Crystal record: Ag2Zn2In2Se5S (P1)

Ag2Zn2In2Se5S was built from AgCdInS3 (Cm; itself a constructed crystal) by replacing Cd by Zn, then replacing 83.3% of the S by Se in an ordered pattern.

How was it computed?
We optimised the atoms and lattice with plane-wave r2SCAN in our DFT code. We then ran the hybrid HSE06 (VASP) on the result. For comparison we relaxed it with PBEsol (our DFT code).

Computing times, on virtual CPUs of a shared AMD EPYC server
Method | k-points | One run
r2SCAN (our DFT code) | 4×4×4 | 3.1 min on 1 CPU
PBEsol (our DFT code) | 4×4×4 | 2.2 min on 1 CPU
mTASK (VASP) | 4×4×4 | not given
HSE06 (VASP) | 3×3×2 | not given
r2SCANh (our DFT code) | 3×3×3 | 3.7 min on 2 CPUs
One run is the wall time to compute the 12-atom cell from scratch, at fixed geometry with those k-points, plus any analysis of its bands, orbitals and charges, which differs between methods. Semilocal runs correct the energies, forces and stresses of r2SCANh (our DFT code) for a coarse k-mesh, and a single run's time leaves them out.

The formation energy's elemental references include the S8 molecule.

Where are the atoms?
The crystal is triclinic (P1). Its primitive cell in extended XYZ format, in Å:
12
Lattice="-4.3672 -2.0558 -5.389 -6.9141 2.055 0.0117 2.5472 4.1101 -5.4" pbc="T T T"
Se -6.978 2.057 -5.014
Se -0.092 4.107 -5.028
Se -3.614 4.093 -6.758
Se -3.637 0.016 -6.774
Se -7.548 4.109 -8.357
S -3.139 2.056 -2.932
Ag -1.814 2.055 -10.722
Ag -4.286 2.054 -5.193
Zn -3.806 0.068 -1.838
Zn -8.18 1.988 -7.223
In -5.013 4.11 -8.89
In -0.698 2.053 -3.507

What is known of its stability?
At 0 K, r2SCAN finds no imaginary vibration at the zone centre. Its r2SCAN energy of mixing from AgZnInS3 and AgZnInSe3 in the Cm structure is +4 meV/atom.

What does the calculation predict?
Property | r2SCAN | HSE06 | PBEsol
Band gap (eV) | 0.42 | 0.98 | 0.00
Formation energy (eV/atom) | −0.632 | n/a | −0.466
Volume per atom (Å³) | 25.56 | n/a | 24.94
Bulk modulus (GPa) | n/a | n/a | 58
Harmonic-mean electron mass (m_e) | 0.090 | n/a | n/a

In r2SCAN the valence edge is mainly Se p and Ag d; the conduction edge is mainly In s, Ag s and Se s.